Relaxed structures from a DFT study of interstitial F in amorphous InGaZnO4 of low density (4.75 g/cm³)

They can include metastable forms and reference structures, such as a clean host or a free molecule. Learned potentials proposed many of the starting structures, and made any amorphous part.

A periodic cell (FGa24In24O96Zn24, charge -1), relaxed in r2SCAN:
169
Lattice="13.9184 0 0 0 13.9184 0 0 0 13.9184" pbc="T T T"
O 4.201 0.511 0.016
O 6.391 2.177 0.091
O 1.487 6.222 0.33
Ga 10.364 10.746 0.423
O 12.266 11.497 0.429
In 0.122 4.455 0.453
O 9.82 12.563 0.505
O 0.642 0.256 0.649
O 5.838 11.84 0.604
O 13.285 8.688 0.681
In 0.401 10.485 0.814
O 11.531 0.734 0.931
In 6.088 0.143 0.982
O 9.033 2.653 0.964
O 6.604 5.108 1.172
O 10.521 7.16 1.312
In 7.051 10.392 1.333
O 12.922 2.954 1.466
Ga 13.24 1.146 1.569
Zn 7.331 3.347 1.592
O 4.605 7.715 1.739
In 10.854 2.903 1.847
O 7.402 8.469 1.827
In 0.516 7.353 1.874
O 2.475 12.351 1.934
Zn 9.822 13.908 1.912
O 13.335 5.635 1.979
O 1.89 9.067 2.184
O 10.391 10.087 2.172
O 7.824 0.319 2.278
Zn 12.037 11.444 2.398
Zn 11.604 5.978 2.529
In 6.37 6.657 2.542
In 9.325 8.096 2.715
O 13.883 11.109 2.761
Ga 3.584 8.729 2.854
O 7.872 11.455 2.971
Ga 3.916 12.162 3.045
O 5.342 13.286 2.969
O 10.597 4.438 3.195
O 10.752 12.558 3.216
O 13.496 0.563 3.276
O 4.563 10.382 3.313
O 10.441 1.375 3.385
O 8.26 6.414 3.425
O 7.366 3.179 3.498
In 0.891 12.886 3.517
Ga 7.092 13.015 3.512
Ga 9.564 11.083 3.705
O 13.755 7.977 3.803
Zn 0.747 9.623 3.804
O 5.516 5.587 4.145
O 10.833 6.957 4.116
In 8.573 1.696 4.183
Ga 9.58 5.501 4.299
O 9.124 9.35 4.346
O 2.774 12.638 4.503
In 11.82 13.88 4.507
O 3.575 8.042 4.555
Zn 12.107 8.176 4.74
Ga 5.31 9.957 5.014
O 7.675 13.861 5.006
O 13.421 12.62 5.122
In 6.683 4.117 5.216
O 6.361 8.441 5.268
O 1.35 10.245 5.522
O 9.85 11.605 5.476
O 6.816 10.948 5.612
Ga 7.935 9.361 5.723
F 5.365 2.394 5.761
O 8.886 4.862 5.83
In 5.111 6.767 5.779
O 12.066 9.667 5.878
Ga 2.681 11.553 5.949
O 10.713 0.504 6.155
O 7.939 2.353 6.152
O 4.029 10.337 6.239
Zn 13.44 11.047 6.195
In 2.596 8.656 6.328
Zn 9.259 13.165 6.397
In 6.545 0.86 6.724
Ga 10.58 10.38 6.662
O 6.25 5.371 6.843
O 5.198 13.044 6.864
O 9.081 9.333 7.14
Ga 6.62 11.885 7.216
O 3.857 7.341 7.286
In 8.993 3.595 7.423
O 2.306 12.124 7.629
O 7.835 13.201 7.62
Zn 11.203 0.989 7.887
O 13.639 11.177 8.077
Zn 3.81 13.188 8.082
O 10.605 11.408 8.208
O 1.961 9.066 8.268
O 10.368 2.573 8.462
O 6.917 10.613 8.524
Ga 1.389 10.768 8.638
O 5.983 1.297 8.673
Zn 6.483 5.439 8.702
Zn 8.893 10.481 8.781
Zn 3.634 8.256 9.028
Zn 12.281 12.144 9.038
O 7.796 3.769 9.143
O 12.273 0.218 9.21
O 5.162 4.216 9.498
Ga 6.281 2.804 9.644
O 3.623 13.886 9.803
O 4.289 9.86 9.988
Zn 5.681 0.044 10.105
O 7.231 6.575 10.135
Ga 5.961 10.538 10.085
O 4.446 6.986 10.245
O 0.606 2.105 10.261
Zn 9.874 2.915 10.301
Zn 2.403 1.338 10.387
O 1.748 11.045 10.423
Ga 12.783 1.422 10.497
O 9.497 9.937 10.513
O 9.977 4.953 10.585
O 12.556 11.242 10.79
O 6.128 12.239 10.779
O 11.817 2.912 10.927
In 3.965 5.018 10.914
O 1.997 5.629 10.976
Zn 2.728 12.6 10.961
Ga 5.936 7.554 11.09
O 3.132 2.917 11.234
Ga 8.437 5.684 11.181
O 5.968 1.773 11.259
O 6.676 9.246 11.282
Ga 10.883 10.856 11.264
In 1.114 3.787 11.393
Zn 3.219 10.008 11.639
Zn 0.248 10.627 11.598
In 11.725 4.87 11.704
O 8.973 2.058 11.827
O 10.264 12.494 11.832
O 13.899 8.656 11.877
O 2.019 0.203 12.079
O 12.968 0.511 12.131
In 8.609 9.02 12.125
O 13.659 5.099 12.337
In 1.304 7.075 12.334
O 7.601 4.518 12.356
O 3.751 11.77 12.43
Ga 7.377 1.549 12.492
O 11.588 6.941 12.462
O 8.793 7.017 12.543
Zn 5.623 12.199 12.642
O 2.911 8.425 12.66
In 4.439 2.306 12.839
O 4.647 4.4 12.835
O 10.919 9.656 12.84
Ga 0.626 1.072 12.918
O 5.737 6.977 12.852
Zn 8.633 12.513 12.878
Ga 12.418 8.465 12.966
O 7.16 13.683 12.982
Zn 9.155 3.485 13.165
O 1.177 11.411 13.171
O 1.036 2.84 13.287
Ga 6.21 5.236 13.341
In 11.635 13.273 13.272
O 10.642 4.65 13.557
Ga 10.219 6.464 13.623
O 8.486 10.466 13.627
Zn 4.181 7.688 13.816
In 2.591 12.952 13.849

A periodic cell (FGa24In24O96Zn24, charge -1), relaxed in HSE06:
169
Lattice="13.9184 0 0 0 13.9184 0 0 0 13.9184" pbc="T T T"
O 4.212 0.516 0.001
O 6.403 2.167 0.077
O 1.451 6.224 0.321
In 0.087 4.463 0.448
Ga 10.383 10.745 0.426
O 12.27 11.514 0.449
O 9.829 12.554 0.523
O 5.886 11.831 0.589
O 0.635 0.279 0.664
O 13.299 8.698 0.672
In 0.374 10.502 0.807
In 6.093 0.134 0.959
O 11.536 0.723 0.968
O 9.049 2.703 0.987
O 6.58 5.114 1.168
O 10.505 7.149 1.317
In 7.093 10.396 1.328
O 12.895 2.962 1.48
Ga 13.241 1.165 1.591
Zn 7.323 3.358 1.593
O 4.618 7.721 1.753
O 7.404 8.476 1.83
In 10.845 2.892 1.908
In 0.507 7.353 1.867
O 2.479 12.382 1.931
Zn 9.828 13.888 1.94
O 13.325 5.643 1.971
O 1.895 9.041 2.189
O 10.393 10.092 2.178
O 7.813 0.317 2.262
Zn 12.035 11.435 2.42
Zn 11.595 5.974 2.543
In 6.372 6.652 2.538
In 9.316 8.085 2.713
O 13.898 11.114 2.752
Ga 3.582 8.717 2.866
O 5.337 13.273 2.942
O 7.873 11.465 2.967
Ga 3.906 12.162 3.048
O 10.602 4.435 3.234
O 13.504 0.573 3.295
O 4.537 10.382 3.335
O 10.759 12.552 3.251
O 10.412 1.37 3.416
O 8.26 6.405 3.409
O 7.33 3.169 3.501
In 0.89 12.892 3.516
Ga 7.081 13.021 3.495
Ga 9.553 11.073 3.709
O 13.752 7.967 3.793
Zn 0.752 9.61 3.786
O 5.517 5.598 4.142
O 10.819 6.958 4.13
In 8.533 1.691 4.17
Ga 9.572 5.509 4.312
O 9.091 9.34 4.33
O 2.759 12.628 4.5
In 11.835 13.88 4.515
O 3.563 8.029 4.563
Zn 12.125 8.144 4.763
Ga 5.301 9.952 5.025
O 7.656 13.864 4.989
O 13.424 12.605 5.103
In 6.653 4.113 5.208
O 6.345 8.438 5.292
O 1.347 10.221 5.514
O 9.817 11.57 5.484
O 6.804 10.934 5.625
Ga 7.927 9.354 5.725
F 5.347 2.377 5.756
O 8.866 4.865 5.832
In 5.101 6.762 5.776
O 12.059 9.652 5.884
Ga 2.662 11.532 5.936
O 7.924 2.35 6.137
O 10.763 0.462 6.177
O 4.011 10.327 6.234
Zn 13.438 11.032 6.191
In 2.595 8.647 6.33
Zn 9.286 13.155 6.398
In 6.546 0.853 6.72
Ga 10.572 10.356 6.661
O 6.223 5.358 6.829
O 5.207 13.048 6.884
O 9.077 9.305 7.136
Ga 6.631 11.891 7.214
O 3.841 7.324 7.272
In 8.974 3.591 7.401
O 2.299 12.117 7.609
O 7.841 13.212 7.595
Zn 11.239 1.035 7.89
O 13.65 11.184 8.069
Zn 3.775 13.214 8.053
O 10.607 11.391 8.196
O 1.96 9.063 8.259
O 10.36 2.601 8.433
O 6.932 10.631 8.528
Ga 1.392 10.763 8.631
O 5.979 1.29 8.66
Zn 6.472 5.42 8.695
Zn 8.909 10.455 8.785
Zn 3.633 8.231 9.023
Zn 12.284 12.144 9.029
O 7.777 3.755 9.108
O 12.291 0.233 9.216
O 5.145 4.199 9.493
Ga 6.27 2.795 9.625
O 3.598 13.892 9.789
O 4.308 9.824 9.993
Zn 5.656 0.045 10.098
O 7.231 6.567 10.126
Ga 5.964 10.531 10.074
O 4.451 6.961 10.247
O 0.602 2.123 10.285
Zn 9.875 2.937 10.283
Zn 2.397 1.35 10.402
O 1.762 11.045 10.412
Ga 12.782 1.431 10.513
O 9.512 9.957 10.533
O 9.982 4.979 10.561
O 12.563 11.229 10.774
O 6.093 12.231 10.769
O 11.808 2.922 10.906
In 3.964 5.003 10.91
O 2.005 5.619 11.009
Zn 2.721 12.609 10.969
Ga 5.94 7.547 11.077
O 5.97 1.774 11.247
Ga 8.453 5.709 11.18
O 3.128 2.916 11.269
O 6.689 9.236 11.262
Ga 10.902 10.864 11.286
In 1.115 3.79 11.421
Zn 3.231 10.011 11.636
Zn 0.261 10.63 11.585
In 11.72 4.879 11.679
O 8.965 2.081 11.821
O 0.013 8.651 11.882
O 10.299 12.501 11.864
O 2 0.202 12.094
In 8.606 9.034 12.112
O 12.953 0.538 12.158
O 13.639 5.072 12.332
In 1.339 7.087 12.342
O 7.629 4.555 12.366
O 3.738 11.777 12.441
Ga 7.379 1.545 12.474
O 8.824 7.05 12.522
O 11.609 6.954 12.455
Zn 5.615 12.192 12.637
O 2.939 8.424 12.664
In 4.464 2.313 12.841
O 4.676 4.398 12.813
O 5.757 6.987 12.843
O 10.958 9.672 12.847
Ga 0.619 1.085 12.934
Zn 8.654 12.522 12.892
Ga 12.444 8.468 12.953
O 7.172 13.683 12.965
Zn 9.171 3.491 13.171
O 1.168 11.42 13.182
O 1.016 2.851 13.308
Ga 6.224 5.248 13.332
In 11.644 13.286 13.305
O 10.644 4.679 13.514
Ga 10.239 6.484 13.608
O 8.513 10.455 13.623
Zn 4.221 7.705 13.823
In 2.587 12.961 13.85
